Relaxed point defects in BaTi6O13 (P-1)

Each is one defect in a periodic cell, named by the atoms that it adds and removes. Nearby atoms may have rearranged, and its site needn't be the most stable one. Unless it was free, the lattice is the bulk crystal's, which may come from another functional.

P in place of one O atom (Ba6O77PTi36, charge -1), loosely relaxed in r2SCAN:
120
Lattice="-4.865 1.95 9.3231 -6.4696 4.5914 -9.3515 -11.1079 -6.6415 -0.0006" pbc="T T T"
Ba -15.834 -1.602 -8.149
O -13.602 0.174 -8.043
Ti -8.516 2.613 -7.061
Ti -13.081 1.873 -6.761
O -7.746 4.273 -6.013
O -12.008 0.518 -5.927
O -14.728 1.438 -5.86
O -7.276 1.475 -5.853
O -5.096 3.436 -5.841
O -14.099 -1.326 -5.741
O -9.924 2.395 -5.728
O -16.817 -0.434 -5.631
O -9.359 -0.401 -5.59
Ti -14.498 -2.865 -4.659
Ti -17.511 -2.109 -4.733
Ti -14.998 -0.014 -4.653
Ti -7.538 0.021 -4.658
Ti -10.57 0.794 -4.683
Ti -10.849 3.746 -4.697
O -15.699 -1.684 -3.758
O -11.526 2.167 -3.735
O -4.02 2.163 -3.655
O -18.415 -0.798 -3.649
O -10.973 -0.764 -3.635
O -16.336 1.065 -3.552
O -13.048 -2.599 -3.455
O -8.859 1.113 -3.538
O -6.662 3.08 -3.518
O -9.406 3.999 -3.469
O -13.667 0.253 -3.358
O -6.21 0.259 -3.364
Ti -11.977 -3.916 -2.601
Ti -8.318 2.658 -2.62
Ti -12.97 2.065 -2.359
Ti -5.426 1.942 -2.327
Ti -20.21 -1.133 -2.178
Ti -12.668 -0.99 -2.205
Ti -5.187 -1.026 -2.192
O -19.559 0.464 -1.384
O -4.571 0.558 -1.382
O -14.67 1.817 -1.351
O -10.769 -4.823 -1.308
O -11.462 -2.325 -1.337
O -7.124 1.807 -1.322
O -12.475 3.542 -1.346
O -7.819 4.35 -1.337
O -15.991 -3.336 -1.204
O -8.497 -3.334 -1.195
Ba -9.041 -0.619 -1.245
Ba -16.748 -0.539 -1.249
O -13.234 -4.139 -1.098
O -14.069 -1.409 -1.056
O -17.103 2.417 -1.138
O -9.537 2.52 -1.133
O -10.438 5.134 -1.062
O -6.524 -1.403 -1.017
P -11.728 0.743 -1.022
Ti -11.006 3.326 -0.254
Ti -14.484 -3.064 -0.217
Ti -7.009 -3.121 -0.172
Ti -15.419 2.972 0.128
Ti -11.565 -3.58 0.161
Ti -7.972 3.025 0.161
O -12.011 -5.312 1.017
O -15.906 1.276 0.989
O -8.392 1.314 1.012
O -12.84 -2.576 1.089
O -5.363 -2.559 1.085
O -9.241 4.025 1.058
O -10.075 -3.391 1.191
Ba -5.707 0.46 1.194
O -13.94 3.172 1.159
O -6.453 3.242 1.163
O -11.704 4.647 1.237
O -14.587 -4.441 1.309
O -15.301 -1.913 1.29
O -7.821 -1.89 1.29
O -17.876 -0.658 1.347
O -10.357 -0.643 1.378
O -2.91 -0.597 1.352
Ba -13.4 0.344 1.39
O -10.978 2.176 1.363
Ti -17.251 0.917 2.167
Ti -9.75 0.94 2.172
Ti -2.265 0.983 2.16
Ti -17.015 -2.047 2.288
Ti -9.526 -2.018 2.31
Ti -10.482 3.831 2.544
Ti -14.118 -2.814 2.588
O -16.233 -0.36 3.32
O -8.764 -0.326 3.344
O -13.015 -4.129 3.419
O -9.399 2.504 3.421
O -15.773 -3.19 3.47
O -13.609 -1.273 3.544
O -6.111 -1.161 3.476
O -18.419 -2.249 3.613
O -10.933 -2.227 3.643
O -11.514 0.636 3.598
O -4.014 0.7 3.581
O -6.741 1.611 3.7
Ti -11.562 -3.863 4.643
Ti -14.92 -0.125 4.645
Ti -7.415 -0.058 4.602
Ti -7.942 2.775 4.625
Ti -11.908 -0.901 4.672
Ti -4.93 1.995 4.694
O -13.11 0.282 5.584
O -5.611 0.336 5.557
O -12.512 -2.528 5.688
O -8.33 1.242 5.701
O -17.34 -3.531 5.789
O -15.178 -1.587 5.829
O -7.787 -1.51 5.757
O -10.47 -0.605 5.897
O -14.688 -4.403 5.961
Ti -9.388 -1.961 6.698
Ti -13.938 -2.761 7.008
O -8.863 -0.285 8
Ba -6.608 1.55 8.114

P in place of one O atom (Ba6O77PTi36, charge +1), loosely relaxed in r2SCAN:
120
Lattice="-4.865 1.95 9.3231 -6.4696 4.5914 -9.3515 -11.1079 -6.6415 -0.0006" pbc="T T T"
Ba -15.858 -1.652 -8.197
O -13.602 0.218 -8.071
Ti -8.516 2.627 -7.039
O -7.797 4.28 -5.969
O -14.269 -1.409 -5.87
O -7.277 1.464 -5.821
O -5.149 3.42 -5.789
O -16.906 -0.451 -5.696
O -9.937 2.378 -5.692
O -9.321 -0.379 -5.584
P -12.46 0.384 -5.218
Ti -15.253 -0.052 -4.882
Ti -17.564 -2.142 -4.709
Ti -14.535 -2.873 -4.645
Ti -7.44 -0.019 -4.619
Ti -10.917 3.754 -4.649
Ti -10.242 0.864 -4.543
O -13.406 0.197 -3.88
O -15.721 -1.656 -3.77
O -18.424 -0.783 -3.628
O -16.309 1.051 -3.583
O -4.017 2.163 -3.634
O -13.032 -2.585 -3.478
O -10.815 -0.785 -3.502
O -11.397 2.219 -3.534
O -14.132 3.028 -3.521
O -6.66 3.077 -3.481
O -9.386 4.019 -3.452
O -6.131 0.26 -3.35
O -8.713 1.106 -3.397
Ti -11.987 -3.957 -2.624
Ti -8.29 2.75 -2.544
Ti -5.416 1.903 -2.288
Ti -12.851 2.051 -2.29
Ti -20.2 -1.079 -2.22
Ti -12.583 -1.1 -2.207
Ti -5.16 -1.065 -2.171
O -12.131 0.55 -1.45
O -19.55 0.491 -1.403
O -4.547 0.532 -1.354
O -14.602 1.745 -1.352
O -10.785 -4.799 -1.312
O -11.472 -2.262 -1.319
O -7.092 1.83 -1.256
O -7.857 4.335 -1.324
O -15.983 -3.322 -1.211
O -8.524 -3.298 -1.228
Ba -16.75 -0.546 -1.241
Ba -9.19 -0.5 -1.167
O -13.232 -4.125 -1.117
O -14.046 -1.391 -1.132
O -17.07 2.406 -1.139
O -9.597 2.471 -1.071
O -12.373 3.346 -1.148
O -6.545 -1.405 -1.035
O -10.427 5.212 -1.039
Ti -14.5 -3.053 -0.222
Ti -7.023 -3.114 -0.239
Ti -10.823 3.508 -0.156
Ti -11.614 -3.663 0.189
Ti -15.427 2.926 0.176
Ti -7.924 2.99 0.225
O -12.04 -5.324 1.035
O -8.38 1.311 1.048
O -12.846 -2.561 1.067
O -5.365 -2.564 1.136
O -15.882 1.302 1.072
O -9.221 4.04 1.095
O -10.107 -3.397 1.15
O -7.927 -1.839 1.209
Ba -13.194 0.401 1.18
Ba -5.701 0.459 1.191
O -13.937 3.199 1.17
O -6.43 3.213 1.205
O -14.593 -4.435 1.286
O -15.3 -1.902 1.266
O -17.913 -0.713 1.338
O -10.972 2.185 1.319
O -11.683 4.704 1.312
O -10.443 -0.58 1.352
O -2.929 -0.596 1.381
Ti -17.331 0.875 2.139
Ti -9.763 0.946 2.189
Ti -2.333 0.996 2.188
Ti -17.021 -2.031 2.33
Ti -9.597 -2.017 2.257
Ti -6.717 -2.626 2.49
Ti -14.112 -2.734 2.564
Ti -10.497 3.822 2.617
O -16.247 -0.411 3.34
O -8.779 -0.338 3.349
O -13.06 -4.108 3.427
O -8.433 -3.109 3.419
O -9.405 2.496 3.44
O -15.755 -3.185 3.468
O -13.588 -1.212 3.508
O -6.11 -1.144 3.518
O -18.434 -2.262 3.636
O -10.996 -2.248 3.611
O -11.452 0.642 3.602
O -4.016 0.7 3.6
O -6.74 1.588 3.73
Ti -14.915 -0.113 4.633
Ti -7.435 -0.078 4.605
Ti -11.665 -3.834 4.658
Ti -11.872 -0.9 4.67
Ti -4.923 2.008 4.661
Ti -7.947 2.765 4.651
O -13.047 0.291 5.575
O -5.605 0.343 5.604
O -12.519 -2.509 5.688
O -8.323 1.224 5.724
O -17.349 -3.543 5.794
O -15.186 -1.592 5.818
O -10.406 -0.648 5.887
O -14.692 -4.39 5.96
Ti -9.321 -2 6.704
Ti -13.964 -2.728 7.01
O -8.843 -0.32 8.017
Ba -6.635 1.493 8.129

P in place of one O atom (Ba6O77PTi36, charge +3), loosely relaxed in r2SCAN:
120
Lattice="-4.865 1.95 9.3231 -6.4696 4.5914 -9.3515 -11.1079 -6.6415 -0.0006" pbc="T T T"
Ba -15.769 -1.567 -8.148
O -13.559 0.222 -7.994
Ti -8.496 2.624 -7.107
Ti -13.152 1.677 -6.867
O -7.746 4.29 -6.016
O -12.002 0.527 -5.893
O -7.278 1.501 -5.906
O -5.093 3.46 -5.854
O -10.037 2.522 -5.805
O -14.111 -1.307 -5.742
O -16.82 -0.422 -5.619
O -9.363 -0.383 -5.621
P -11.153 3.624 -5.447
Ti -17.522 -2.087 -4.753
Ti -14.497 -2.817 -4.652
Ti -15.071 -0.008 -4.68
Ti -7.544 0.032 -4.686
Ti -10.562 0.716 -4.637
O -15.706 -1.689 -3.757
O -4.016 2.164 -3.677
O -18.42 -0.782 -3.629
O -10.943 -0.788 -3.611
O -8.856 1.128 -3.597
O -13.039 -2.619 -3.45
O -16.34 1.091 -3.55
O -11.521 1.947 -3.5
O -6.637 3.086 -3.537
O -9.294 4 -3.49
O -13.706 0.176 -3.357
O -6.217 0.289 -3.398
Ti -11.119 3.772 -2.978
Ti -8.261 2.645 -2.663
Ti -11.947 -3.959 -2.605
Ti -5.403 1.957 -2.359
Ti -20.026 -1.075 -2.289
Ti -13.078 1.699 -2.318
Ti -12.703 -1.136 -2.164
Ti -5.224 -0.987 -2.234
O -19.553 0.485 -1.391
O -4.587 0.553 -1.396
O -12.317 3.255 -1.403
O -10.499 5.033 -1.415
O -10.761 -4.826 -1.323
O -11.468 -2.307 -1.321
O -12.133 0.45 -1.318
O -14.679 1.761 -1.31
O -7.148 1.823 -1.325
O -7.814 4.356 -1.323
O -15.999 -3.353 -1.202
O -8.535 -3.291 -1.204
Ba -16.686 -0.519 -1.212
Ba -9.293 -0.458 -1.226
O -9.669 2.506 -1.234
O -13.221 -4.165 -1.114
O -6.625 -1.338 -1.087
O -17.116 2.453 -1.128
O -14.075 -1.461 -1.036
Ti -7.018 -2.979 -0.261
Ti -14.498 -3.155 -0.2
Ti -10.923 3.413 -0.133
Ti -7.956 3.028 0.115
Ti -11.551 -3.611 0.186
Ti -15.448 2.999 0.152
O -11.986 -5.316 1.019
O -15.864 1.297 1.027
O -8.439 1.329 0.965
O -9.295 4.051 0.979
O -12.835 -2.604 1.089
O -5.36 -2.494 1.057
Ba -5.786 0.471 1.084
O -13.902 3.208 1.1
O -10.053 -3.379 1.188
Ba -13.233 0.361 1.211
O -6.498 3.239 1.164
O -11.679 4.718 1.199
O -14.589 -4.459 1.306
O -15.306 -1.944 1.288
O -7.807 -1.85 1.3
O -2.899 -0.586 1.344
O -11.012 2.146 1.253
O -17.847 -0.642 1.351
O -10.385 -0.625 1.362
Ti -17.158 0.873 2.212
Ti -9.737 0.938 2.165
Ti -2.239 0.981 2.154
Ti -16.989 -2.051 2.258
Ti -9.523 -1.997 2.298
Ti -14.1 -2.807 2.579
Ti -10.471 3.875 2.577
O -16.227 -0.386 3.343
O -8.742 -0.321 3.336
O -13.047 -4.153 3.439
O -9.399 2.536 3.356
O -15.776 -3.23 3.459
O -8.266 -3.106 3.515
O -13.592 -1.243 3.504
O -4.174 0.524 3.503
O -18.43 -2.239 3.589
O -10.95 -2.235 3.617
O -11.492 0.659 3.564
O -6.786 1.535 3.74
Ti -7.91 2.864 4.543
Ti -11.583 -3.81 4.646
Ti -11.887 -0.869 4.623
Ti -14.857 -0.152 4.627
Ti -4.946 2.014 4.699
Ti -7.584 0.028 4.772
O -13.091 0.298 5.549
O -17.342 -3.515 5.735
O -12.508 -2.501 5.679
O -8.447 1.304 5.714
O -15.163 -1.591 5.82
O -7.708 -1.562 5.813
O -10.43 -0.603 5.846
O -5.82 0.498 5.769
O -14.668 -4.416 5.883
Ti -9.404 -1.928 6.714
Ti -13.924 -2.712 7.008
O -8.894 -0.288 7.97
Ba -6.699 1.582 8.176

P in place of one O atom (Ba6O77PTi36, atomic moments summing to 0.6 μB), loosely relaxed in r2SCAN:
120
Lattice="-4.865 1.95 9.3231 -6.4696 4.5914 -9.3515 -11.1079 -6.6415 -0.0006" pbc="T T T"
Ba -15.829 -1.596 -8.145
O -13.586 0.173 -8.036
Ti -8.514 2.622 -7.049
Ti -13.079 1.867 -6.752
O -7.749 4.28 -6.009
O -12.005 0.517 -5.915
O -14.731 1.44 -5.862
O -7.277 1.479 -5.844
O -5.097 3.438 -5.838
O -14.102 -1.327 -5.745
O -9.93 2.394 -5.716
O -16.824 -0.433 -5.63
O -9.361 -0.402 -5.588
Ti -14.52 -2.864 -4.686
Ti -17.516 -2.102 -4.725
Ti -15.007 -0.014 -4.66
Ti -10.558 0.788 -4.687
Ti -10.847 3.758 -4.702
Ti -7.529 0.024 -4.644
O -15.7 -1.687 -3.757
O -11.517 2.145 -3.677
O -4.022 2.165 -3.653
O -18.42 -0.797 -3.646
O -10.969 -0.753 -3.609
O -13.04 -2.608 -3.473
O -16.338 1.064 -3.548
O -8.852 1.109 -3.532
O -6.666 3.08 -3.512
O -9.413 3.998 -3.467
O -13.67 0.249 -3.376
O -6.203 0.259 -3.357
Ti -11.961 -3.932 -2.598
Ti -8.319 2.659 -2.621
Ti -13.002 2.159 -2.419
Ti -12.714 -1.054 -2.277
Ti -5.426 1.946 -2.32
Ti -20.218 -1.136 -2.176
Ti -5.175 -1.026 -2.187
O -19.555 0.457 -1.386
O -4.57 0.563 -1.376
O -14.617 1.813 -1.357
O -10.767 -4.818 -1.307
O -11.471 -2.318 -1.346
O -7.129 1.807 -1.317
O -12.471 3.553 -1.346
O -7.843 4.331 -1.337
O -15.976 -3.322 -1.208
O -8.479 -3.347 -1.186
Ba -9.011 -0.655 -1.24
Ba -16.754 -0.549 -1.244
O -13.233 -4.13 -1.099
O -14.033 -1.375 -1.057
O -17.079 2.398 -1.124
O -9.582 2.496 -1.141
O -10.445 5.148 -1.051
O -6.509 -1.413 -1.012
P -11.682 0.759 -1.049
Ti -14.481 -3.075 -0.201
Ti -6.997 -3.126 -0.157
Ti -10.994 3.359 -0.233
Ti -15.403 2.971 0.141
Ti -11.564 -3.567 0.16
Ti -7.974 3.007 0.165
O -12.013 -5.301 1.016
O -15.878 1.273 0.997
O -8.4 1.308 1.009
O -9.257 4.015 1.048
O -12.841 -2.564 1.086
O -5.346 -2.565 1.094
O -10.072 -3.383 1.185
Ba -5.704 0.45 1.198
O -13.921 3.175 1.165
O -6.462 3.246 1.16
O -11.705 4.66 1.248
O -14.587 -4.429 1.303
O -15.3 -1.908 1.285
O -7.81 -1.894 1.291
O -17.866 -0.654 1.351
O -10.369 -0.642 1.381
O -2.91 -0.59 1.362
Ba -13.357 0.363 1.406
O -10.99 2.181 1.367
Ti -17.231 0.916 2.171
Ti -9.756 0.937 2.174
Ti -2.257 0.988 2.164
Ti -17.016 -2.046 2.288
Ti -9.527 -2.02 2.312
Ti -14.12 -2.805 2.591
Ti -10.487 3.829 2.552
O -16.233 -0.36 3.334
O -8.762 -0.325 3.334
O -13.02 -4.121 3.419
O -9.4 2.504 3.42
O -15.771 -3.188 3.47
O -13.61 -1.256 3.542
O -6.105 -1.173 3.498
O -18.422 -2.252 3.61
O -10.933 -2.225 3.643
O -11.51 0.639 3.6
O -4.012 0.696 3.589
O -6.744 1.61 3.7
Ti -11.565 -3.862 4.644
Ti -7.416 -0.034 4.585
Ti -7.952 2.784 4.628
Ti -11.906 -0.898 4.671
Ti -14.918 -0.128 4.652
Ti -4.933 2.001 4.7
O -13.107 0.286 5.586
O -5.614 0.335 5.56
O -12.512 -2.523 5.688
O -7.798 -1.51 5.748
O -8.332 1.243 5.699
O -17.342 -3.533 5.788
O -15.171 -1.587 5.83
O -10.465 -0.611 5.901
O -14.692 -4.401 5.964
Ti -9.415 -1.968 6.712
Ti -13.926 -2.765 7.01
O -8.857 -0.294 8.001
Ba -6.617 1.561 8.123

P in place of one O atom (Ba6O77PTi36, charge +2, atomic moments summing to 0.9 μB), loosely relaxed in r2SCAN:
120
Lattice="-4.865 1.95 9.3231 -6.4696 4.5914 -9.3515 -11.1079 -6.6415 -0.0006" pbc="T T T"
Ba -15.804 -1.629 -8.154
O -13.575 0.168 -8.057
Ti -8.493 2.583 -7.088
Ti -13.072 1.884 -6.787
O -12.014 0.521 -5.922
O -7.279 1.488 -5.858
O -7.837 4.262 -5.946
O -14.185 -1.336 -5.845
O -5.17 3.459 -5.785
O -9.926 2.449 -5.745
O -16.854 -0.509 -5.57
O -9.329 -0.4 -5.623
Ti -10.478 0.891 -4.857
Ti -14.589 -2.888 -4.818
Ti -15.125 0.008 -4.819
Ti -17.656 -2.125 -4.723
Ti -7.518 0.025 -4.608
Ti -10.92 3.742 -4.595
O -11.454 2.082 -3.675
O -4.049 2.167 -3.665
O -13.072 -2.704 -3.629
O -15.409 -1.612 -3.586
O -18.457 -0.782 -3.604
O -10.899 -0.647 -3.585
O -16.377 1.087 -3.591
O -8.806 1.155 -3.551
O -13.783 0.376 -3.534
O -6.67 3.112 -3.469
O -9.421 4.016 -3.435
O -6.189 0.255 -3.318
Ti -12.001 -3.899 -2.624
Ti -8.337 2.688 -2.589
Ti -13.593 -1.251 -2.515
Ti -13.043 1.915 -2.539
Ti -5.413 1.918 -2.309
Ti -20.229 -1.07 -2.194
Ti -5.1 -1.05 -2.195
P -11.39 -0.389 -2.05
O -11.818 -1.862 -1.597
O -19.609 0.52 -1.366
O -4.52 0.554 -1.374
O -10.798 -4.621 -1.261
O -14.602 1.705 -1.327
O -7.098 1.853 -1.279
O -7.885 4.376 -1.305
O -15.981 -3.35 -1.179
O -8.472 -3.248 -1.205
Ba -16.902 -0.467 -1.187
O -12.293 2.977 -1.164
O -13.209 -3.955 -1.08
O -17.05 2.391 -1.138
O -9.546 2.447 -1.065
O -10.493 5.169 -1.073
O -6.389 -1.466 -0.999
Ba -8.645 -0.362 -0.992
O -14.338 -1.278 -0.891
Ti -6.966 -3.152 -0.174
Ti -10.866 3.452 -0.208
Ti -14.582 -3.052 -0.096
Ti -15.388 2.917 0.127
Ti -7.924 3.066 0.207
Ti -11.688 -3.8 0.322
O -15.849 1.244 1.023
O -12.04 -5.379 1.109
O -12.856 -2.552 1.116
O -5.326 -2.592 1.099
O -8.334 1.368 1.098
O -9.208 4.066 1.109
O -10.114 -3.383 1.164
Ba -13.179 0.391 1.197
Ba -5.677 0.451 1.214
O -13.907 3.158 1.162
O -6.403 3.256 1.188
O -14.606 -4.446 1.341
O -7.801 -1.876 1.261
O -10.347 -0.588 1.305
O -10.948 2.187 1.332
O -11.689 4.697 1.268
O -15.291 -1.914 1.381
O -17.855 -0.664 1.379
O -2.925 -0.594 1.371
Ti -9.556 -2.014 2.248
Ti -17.214 0.921 2.171
Ti -9.731 0.952 2.197
Ti -16.996 -2.031 2.33
Ti -2.433 0.948 2.289
Ti -10.496 3.801 2.578
Ti -14.067 -2.766 2.652
O -8.778 -0.337 3.339
O -13.018 -4.131 3.449
O -8.298 -3.125 3.42
O -16.245 -0.336 3.389
O -15.739 -3.165 3.535
O -13.589 -1.191 3.538
O -6.106 -1.174 3.515
O -9.414 2.506 3.453
O -18.451 -2.283 3.599
O -10.96 -2.236 3.605
O -11.469 0.664 3.587
O -4.011 0.7 3.61
O -6.724 1.612 3.745
Ti -14.836 -0.128 4.595
Ti -7.427 -0.035 4.573
Ti -11.598 -3.809 4.713
Ti -11.811 -0.849 4.667
Ti -4.931 2.024 4.709
Ti -7.965 2.786 4.67
O -13.055 0.321 5.581
O -5.608 0.34 5.62
O -12.535 -2.492 5.694
O -8.319 1.239 5.726
O -17.351 -3.51 5.838
O -7.652 -1.487 5.808
O -15.195 -1.499 5.871
O -10.391 -0.619 5.875
O -14.726 -4.35 6.003
Ti -9.32 -1.995 6.72
Ti -13.933 -2.654 7.041
O -8.771 -0.336 8.003
Ba -6.626 1.465 8.131
